Relaxed structures from a DFT study of Co on W's site at the 1/2⟨111⟩ 71° mixed dislocation in W (Im-3m)

They can include metastable forms and reference structures, such as a clean host or a free molecule. Learned potentials proposed many of the starting structures, and made any amorphous part.

The defect in the dipole's cell (CoW608), relaxed in PBEsol with the first 417 atoms held:
609
Lattice="37.532 0 -0.4553 1.2473 31.2353 0.4388 0 0 8.1959" pbc="T T T"
W 36.922 8.81 -0.157
W 33.022 10.916 -0.154
W 36.726 13.341 -0.213
W 25.342 1.913 -0.13
W 33.29 2.059 -0.055
W 29.279 4.149 -0.1
W 21.42 4.219 -0.142
W 37.208 4.397 -0.07
W 25.363 6.362 -0.116
W 33.159 6.452 -0.11
W 17.566 6.561 -0.118
W 29.231 8.595 -0.12
W 21.526 8.669 -0.101
W 25.385 10.83 -0.106
W 17.797 11.057 -0.054
W 37.399 0.061 0.01
W 13.908 8.953 -0.039
W 6.756 9.249 0.12
W 10.371 11.446 0.058
W 6.653 13.708 0.131
W 2.994 11.273 0.212
W 3.523 6.744 0.343
W 3.838 2.419 0.469
W 7.911 0.322 0.568
W 7.907 4.784 0.565
W 15.943 0.062 0.672
W 20.04 2.066 0.737
W 11.978 2.424 0.666
W 35.546 11.012 0.735
W 27.98 1.911 0.811
W 24.043 4.155 0.781
W 31.907 4.207 0.823
W 16.131 4.413 0.751
W 27.957 6.356 0.797
W 20.171 6.474 0.792
W 35.771 6.537 0.798
W 12.288 6.76 0.789
W 24.091 8.611 0.802
W 31.803 8.641 0.783
W 16.423 8.842 0.838
W 27.934 10.818 0.79
W 20.313 10.959 0.836
W 35.968 2.169 0.872
W 12.826 11.303 0.92
W 16.62 13.393 0.892
W 9.076 9.259 1.008
W 9.16 13.718 0.997
W 12.926 15.843 0.955
W 9.161 18.182 1.005
W 5.337 20.39 1.029
W 12.977 20.359 0.983
W 1.452 22.523 1.033
W 9.16 22.655 1.008
W 13.052 24.835 1.013
W 5.264 24.85 1.003
W 1.271 26.945 0.972
W 9.16 27.111 1.008
W 5.193 29.272 0.968
W 13.122 29.267 1.047
W 5.451 11.428 1.072
W 1.678 13.475 1.123
W 5.385 15.907 1.051
W 1.591 18.018 1.079
W 1.912 8.925 1.174
W 2.36 4.516 1.311
W 6.277 6.861 1.318
W 33.258 31.059 1.315
W 2.561 0.18 1.399
W 6.558 2.53 1.437
W 37.383 29.07 1.386
W 10.575 0.283 1.526
W 37.806 20.226 1.523
W 37.581 24.701 1.46
W 14.682 2.297 1.61
W 10.719 4.663 1.593
W 34.229 13.221 1.635
W 37.92 15.684 1.569
W 22.698 1.971 1.667
W 30.627 1.967 1.747
W 26.66 4.128 1.707
W 18.784 4.309 1.671
W 34.549 4.293 1.742
W 22.768 6.404 1.702
W 30.556 6.389 1.712
W 14.949 6.658 1.708
W 26.66 8.584 1.707
W 18.968 8.748 1.732
W 34.368 8.715 1.682
W 30.483 10.849 1.685
W 22.843 10.88 1.731
W 11.452 9.096 1.848
W 15.3 11.17 1.795
W 19.111 13.28 1.779
W 15.421 15.735 1.838
W 7.911 11.514 1.931
W 11.654 13.638 1.864
W 7.902 15.95 1.929
W 11.69 18.141 1.892
W 15.507 20.279 1.878
W 7.886 20.421 1.924
W 4.017 22.598 1.932
W 11.729 22.629 1.912
W 15.649 24.765 1.923
W 7.863 24.883 1.917
W 3.912 27.032 1.891
W 11.777 27.084 1.933
W 7.839 29.327 1.903
W 4.376 9.074 2.019
W 4.16 13.613 1.998
W 4.102 18.114 1.963
W 15.78 29.173 1.978
W 19.877 31.177 2.043
W 0.517 11.131 2.072
W 0.861 6.637 2.158
W 35.952 31.177 2.249
W 5.245 0.282 2.342
W 1.129 2.289 2.257
W 5.096 4.655 2.27
W 9.261 2.533 2.429
W 13.256 0.18 2.469
W 17.369 2.176 2.541
W 9.531 6.867 2.54
W 36.726 13.341 2.519
W 25.342 1.913 2.602
W 29.279 4.149 2.632
W 21.42 4.219 2.59
W 13.451 4.529 2.555
W 25.363 6.362 2.616
W 33.159 6.452 2.622
W 17.566 6.561 2.614
W 29.231 8.595 2.612
W 21.526 8.669 2.631
W 36.922 8.81 2.575
W 25.385 10.83 2.626
W 33.022 10.916 2.578
W 37.399 0.061 2.742
W 33.29 2.059 2.677
W 37.208 4.397 2.662
W 13.908 8.953 2.693
W 17.797 11.057 2.678
W 14.137 13.515 2.74
W 10.371 11.446 2.79
W 10.42 15.925 2.807
W 14.206 18.062 2.78
W 6.628 18.173 2.849
W 10.435 20.409 2.82
W 6.588 22.644 2.835
W 14.294 22.57 2.815
W 2.66 24.786 2.824
W 10.456 24.877 2.831
W 6.541 27.09 2.815
W 2.529 29.18 2.769
W 10.478 29.326 2.844
W 6.756 9.249 2.852
W 2.994 11.273 2.944
W 6.653 13.708 2.863
W 2.88 15.809 2.904
W 2.798 20.323 2.869
W 14.401 27.02 2.856
W 18.451 29.062 2.905
W 3.523 6.744 3.075
W 3.838 2.419 3.201
W 7.911 0.322 3.3
W 7.907 4.784 3.297
W 15.943 0.062 3.404
W 11.978 2.424 3.398
W 27.98 1.911 3.543
W 20.04 2.066 3.469
W 24.043 4.155 3.513
W 16.131 4.413 3.483
W 27.957 6.356 3.529
W 20.171 6.474 3.524
W 35.771 6.537 3.53
W 12.288 6.76 3.521
W 24.091 8.611 3.534
W 31.803 8.641 3.515
W 27.934 10.818 3.522
W 35.546 11.012 3.467
W 35.968 2.169 3.604
W 31.907 4.207 3.555
W 16.423 8.842 3.57
W 20.313 10.959 3.568
W 16.62 13.393 3.624
W 9.076 9.259 3.741
W 12.826 11.303 3.652
W 9.16 13.718 3.729
W 12.926 15.843 3.687
W 9.161 18.182 3.737
W 12.977 20.359 3.715
W 9.16 22.655 3.74
W 13.052 24.835 3.745
W 5.264 24.85 3.735
W 1.271 26.945 3.704
W 9.16 27.111 3.74
W 5.193 29.272 3.7
W 5.451 11.428 3.804
W 5.385 15.907 3.783
W 1.591 18.018 3.811
W 5.337 20.39 3.761
W 1.452 22.523 3.765
W 13.122 29.267 3.779
W 1.912 8.925 3.906
W 1.678 13.475 3.855
W 2.36 4.516 4.043
W 6.277 6.861 4.05
W 33.258 31.059 4.047
W 2.561 0.18 4.131
W 37.383 29.07 4.118
W 6.558 2.53 4.169
W 37.581 24.701 4.192
W 10.576 0.283 4.258
W 14.682 2.297 4.342
W 10.719 4.663 4.325
W 37.92 15.684 4.301
W 37.806 20.226 4.255
W 22.698 1.971 4.399
W 26.66 4.128 4.439
W 18.784 4.309 4.403
W 22.768 6.404 4.434
W 30.556 6.389 4.444
W 14.949 6.658 4.44
W 26.66 8.584 4.439
W 34.368 8.715 4.414
W 30.483 10.849 4.417
W 34.229 13.221 4.367
W 30.627 1.967 4.479
W 34.549 4.293 4.474
W 18.968 8.748 4.464
W 22.843 10.88 4.463
W 15.3 11.17 4.526
W 19.111 13.28 4.511
W 11.452 9.096 4.58
W 11.655 13.638 4.596
W 15.421 15.735 4.57
W 11.69 18.141 4.624
W 15.507 20.279 4.61
W 11.729 22.629 4.644
W 7.863 24.883 4.649
W 3.912 27.032 4.623
W 7.839 29.327 4.635
W 7.911 11.514 4.663
W 4.16 13.613 4.73
W 7.902 15.95 4.661
W 4.102 18.114 4.695
W 7.886 20.421 4.656
W 4.017 22.598 4.664
W 15.649 24.765 4.655
W 11.777 27.084 4.665
W 15.78 29.173 4.71
W 4.376 9.074 4.751
W 0.517 11.131 4.804
W 19.877 31.177 4.775
W 0.861 6.637 4.89
W 1.129 2.289 4.989
W 5.096 4.655 5.002
W 35.952 31.177 4.981
W 5.245 0.282 5.074
W 13.256 0.18 5.201
W 9.261 2.533 5.161
W 25.342 1.913 5.334
W 17.369 2.176 5.273
W 21.42 4.219 5.322
W 13.451 4.529 5.287
W 25.363 6.362 5.348
W 17.566 6.561 5.346
W 9.53 6.866 5.272
W 29.231 8.595 5.344
W 36.922 8.81 5.307
W 33.022 10.916 5.31
W 36.726 13.341 5.251
W 33.29 2.059 5.409
W 29.279 4.149 5.364
W 37.207 4.397 5.394
W 33.159 6.452 5.354
W 21.526 8.669 5.363
W 13.908 8.953 5.425
W 25.385 10.83 5.358
W 17.797 11.057 5.41
W 37.399 0.061 5.474
W 10.371 11.446 5.522
W 14.137 13.515 5.472
W 10.42 15.925 5.539
W 14.206 18.062 5.511
W 14.294 22.57 5.547
W 6.541 27.09 5.547
W 2.529 29.18 5.501
W 6.756 9.249 5.584
W 6.653 13.708 5.595
W 2.88 15.809 5.636
W 6.628 18.173 5.581
W 2.798 20.323 5.601
W 10.435 20.409 5.552
W 6.588 22.644 5.567
W 2.66 24.786 5.556
W 10.456 24.877 5.563
W 14.401 27.02 5.588
W 18.451 29.062 5.637
W 10.478 29.326 5.576
W 2.994 11.273 5.676
W 3.523 6.744 5.807
W 3.838 2.419 5.933
W 7.911 0.322 6.032
W 7.907 4.784 6.029
W 15.943 0.062 6.136
W 11.978 2.424 6.13
W 20.04 2.066 6.201
W 24.043 4.155 6.245
W 16.131 4.413 6.215
W 31.803 8.641 6.246
W 35.546 11.012 6.199
W 27.98 1.911 6.275
W 35.968 2.169 6.336
W 31.907 4.207 6.287
W 27.957 6.356 6.261
W 20.171 6.474 6.256
W 35.771 6.537 6.262
W 12.288 6.76 6.253
W 24.091 8.611 6.266
W 16.423 8.842 6.302
W 27.934 10.818 6.254
W 20.313 10.959 6.3
W 12.826 11.303 6.384
W 16.62 13.393 6.356
W 12.926 15.843 6.419
W 12.977 20.359 6.447
W 1.271 26.945 6.436
W 5.193 29.272 6.432
W 9.076 9.26 6.472
W 5.451 11.428 6.536
W 9.16 13.718 6.46
W 5.385 15.907 6.515
W 1.591 18.018 6.543
W 9.161 18.182 6.469
W 5.337 20.39 6.493
W 1.452 22.523 6.497
W 9.16 22.655 6.472
W 13.052 24.835 6.477
W 5.264 24.85 6.467
W 9.16 27.111 6.472
W 13.122 29.267 6.511
W 1.912 8.925 6.638
W 1.678 13.475 6.587
W 2.36 4.516 6.775
W 6.277 6.861 6.782
W 33.258 31.059 6.779
W 2.561 0.18 6.863
W 6.558 2.53 6.901
W 37.581 24.701 6.924
W 37.383 29.07 6.85
W 10.575 0.283 6.99
W 37.92 15.684 7.033
W 37.806 20.226 6.987
W 22.698 1.971 7.132
W 14.682 2.297 7.074
W 18.784 4.309 7.135
W 10.719 4.663 7.057
W 34.368 8.715 7.146
W 30.483 10.849 7.149
W 34.229 13.221 7.099
W 30.627 1.967 7.211
W 26.66 4.128 7.171
W 34.549 4.293 7.206
W 22.768 6.404 7.166
W 30.556 6.389 7.176
W 14.949 6.658 7.172
W 26.66 8.584 7.171
W 18.968 8.748 7.196
W 22.843 10.88 7.195
W 19.111 13.28 7.243
W 11.452 9.096 7.312
W 15.3 11.17 7.259
W 11.654 13.638 7.328
W 15.421 15.735 7.302
W 15.507 20.279 7.342
W 7.911 11.514 7.395
W 7.902 15.95 7.393
W 4.102 18.114 7.427
W 11.69 18.141 7.356
W 7.886 20.421 7.388
W 4.017 22.598 7.396
W 11.729 22.629 7.376
W 15.649 24.765 7.387
W 7.863 24.883 7.381
W 3.912 27.032 7.355
W 11.777 27.084 7.397
W 15.78 29.173 7.442
W 7.839 29.327 7.367
W 4.376 9.074 7.483
W 0.517 11.131 7.536
W 4.16 13.613 7.462
W 19.877 31.177 7.507
W 0.861 6.637 7.622
W 1.129 2.289 7.721
W 5.096 4.655 7.734
W 35.952 31.177 7.713
W 5.245 0.282 7.806
W 13.256 0.18 7.933
W 9.261 2.532 7.893
W 17.369 2.176 8.005
W 13.451 4.529 8.019
W 9.531 6.866 8.004
W 14.137 13.515 8.204
W 14.206 18.062 8.244
W 2.529 29.18 8.234
W 10.42 15.925 8.271
W 6.628 18.173 8.313
W 2.798 20.323 8.333
W 10.435 20.409 8.284
W 6.588 22.644 8.299
W 14.294 22.57 8.279
W 2.66 24.786 8.288
W 10.456 24.877 8.295
W 14.401 27.02 8.32
W 6.541 27.09 8.279
W 10.478 29.326 8.308
W 2.88 15.809 8.368
W 18.451 29.062 8.369
W 29.192 13.069 -0.137
W 21.614 13.178 -0.067
W 26.448 24.301 0.218
W 22.394 26.693 0.164
W 22.571 31.049 0.247
W 26.568 28.694 0.298
W 30.575 30.959 0.375
W 30.731 26.59 0.456
W 34.693 28.951 0.458
W 35.29 20.116 0.639
W 34.957 24.601 0.555
W 31.717 13.129 0.749
W 35.429 15.559 0.688
W 31.65 17.643 0.711
W 31.363 22.192 0.669
W 24.13 13.097 0.821
W 27.918 15.293 0.781
W 24.162 17.593 0.845
W 27.887 19.743 0.757
W 24.385 22.123 0.819
W 20.398 15.503 0.875
W 16.709 17.961 0.934
W 20.523 20.069 0.915
W 16.856 22.492 0.981
W 20.891 24.577 1.004
W 17.041 26.929 1.043
W 25.136 26.537 1.133
W 21.149 28.934 1.107
W 25.247 30.95 1.193
W 29.267 28.711 1.288
W 29.534 24.383 1.418
W 33.462 26.725 1.405
W 33.873 22.321 1.53
W 34.133 17.775 1.588
W 30.342 19.84 1.626
W 26.66 13.058 1.707
W 30.433 15.34 1.659
W 26.66 17.527 1.709
W 26.718 21.985 1.663
W 22.893 15.394 1.756
W 19.201 17.847 1.82
W 22.992 19.929 1.787
W 19.403 22.397 1.873
W 23.565 24.461 1.929
W 19.7 26.822 1.963
W 23.862 28.792 2.057
W 27.929 26.457 2.17
W 31.985 28.823 2.249
W 27.909 30.915 2.151
W 36.145 26.841 2.33
W 36.42 22.429 2.413
W 32.295 24.495 2.373
W 32.937 15.438 2.539
W 36.622 17.901 2.471
W 32.803 19.984 2.494
W 29.192 13.07 2.596
W 25.399 15.312 2.637
W 29.159 17.547 2.572
W 25.442 19.787 2.647
W 29.016 21.997 2.598
W 21.614 13.177 2.665
W 17.91 15.621 2.722
W 21.683 17.721 2.703
W 21.925 22.282 2.741
W 18.026 20.184 2.767
W 18.263 24.677 2.831
W 22.393 26.694 2.897
W 26.358 24.358 2.959
W 26.567 28.699 3.029
W 22.57 31.05 2.979
W 30.576 30.959 3.107
W 30.729 26.585 3.186
W 34.693 28.951 3.19
W 34.957 24.601 3.286
W 35.429 15.559 3.42
W 31.65 17.642 3.442
W 35.291 20.114 3.37
W 31.405 22.181 3.42
W 31.717 13.129 3.481
W 27.919 15.292 3.512
W 27.892 19.737 3.505
W 24.131 13.099 3.552
W 20.399 15.504 3.606
W 24.166 17.602 3.579
W 20.523 20.07 3.648
W 24.369 22.122 3.576
W 16.71 17.961 3.666
W 16.857 22.492 3.714
W 20.888 24.577 3.738
W 17.041 26.929 3.775
W 21.149 28.933 3.839
W 25.143 26.541 3.883
W 25.248 30.951 3.925
W 29.265 28.709 4.018
W 29.553 24.376 4.149
W 33.464 26.724 4.136
W 34.132 17.774 4.32
W 33.889 22.319 4.264
W 26.66 13.058 4.44
W 30.434 15.342 4.391
W 26.657 17.524 4.443
W 30.346 19.831 4.369
W 22.893 15.392 4.488
W 22.995 19.933 4.523
W 26.706 21.958 4.452
W 19.201 17.848 4.552
W 19.412 22.398 4.606
W 23.567 24.468 4.661
W 19.701 26.823 4.696
W 23.859 28.798 4.79
W 27.933 26.447 4.908
W 27.909 30.914 4.883
W 31.984 28.824 4.98
W 36.423 22.429 5.146
W 32.301 24.497 5.105
W 36.146 26.841 5.062
W 36.622 17.901 5.203
W 32.804 19.98 5.229
W 29.193 13.069 5.327
W 32.937 15.438 5.271
W 29.162 17.537 5.306
W 21.614 13.177 5.397
W 25.4 15.314 5.368
W 21.683 17.723 5.434
W 25.444 19.793 5.4
W 28.993 22.013 5.356
W 17.91 15.62 5.454
W 18.026 20.185 5.498
W 21.941 22.286 5.483
W 18.262 24.677 5.562
W 22.396 26.693 5.632
W 26.404 24.273 5.722
W 22.57 31.052 5.711
W 26.569 28.695 5.763
W 30.575 30.959 5.838
W 30.739 26.594 5.915
W 34.693 28.951 5.921
W 34.958 24.601 6.019
W 35.292 20.113 6.103
W 31.717 13.13 6.213
W 27.918 15.293 6.245
W 35.429 15.559 6.152
W 31.649 17.645 6.177
W 27.891 19.739 6.236
W 31.399 22.184 6.151
W 24.131 13.098 6.285
W 20.399 15.504 6.339
W 24.164 17.597 6.309
W 24.435 22.158 6.329
W 16.71 17.961 6.398
W 20.525 20.072 6.379
W 16.858 22.492 6.445
W 20.891 24.577 6.47
W 17.041 26.928 6.506
W 25.15 26.531 6.61
W 21.149 28.934 6.571
W 25.248 30.95 6.657
W 29.267 28.71 6.751
W 29.584 24.389 6.88
W 33.464 26.725 6.869
W 33.885 22.32 6.998
W 30.434 15.34 7.123
W 34.133 17.775 7.053
W 30.334 19.845 7.101
W 26.66 13.058 7.172
W 22.893 15.392 7.22
W 26.657 17.525 7.175
W 23.001 19.939 7.249
Co 26.684 21.809 7.154
W 19.201 17.848 7.283
W 19.406 22.398 7.336
W 23.579 24.456 7.39
W 19.701 26.823 7.428
W 23.859 28.797 7.52
W 27.942 26.452 7.633
W 27.909 30.915 7.616
W 31.985 28.824 7.713
W 32.301 24.498 7.842
W 36.145 26.841 7.794
W 36.621 17.901 7.935
W 36.419 22.429 7.878
W 32.936 15.439 8.003
W 29.161 17.543 8.038
W 32.801 19.986 7.96
W 28.913 22.06 8.017
W 25.401 15.313 8.1
W 25.441 19.795 8.115
W 17.91 15.62 8.186
W 21.684 17.724 8.164
W 18.025 20.184 8.23
W 21.923 22.282 8.206
W 18.262 24.678 8.294
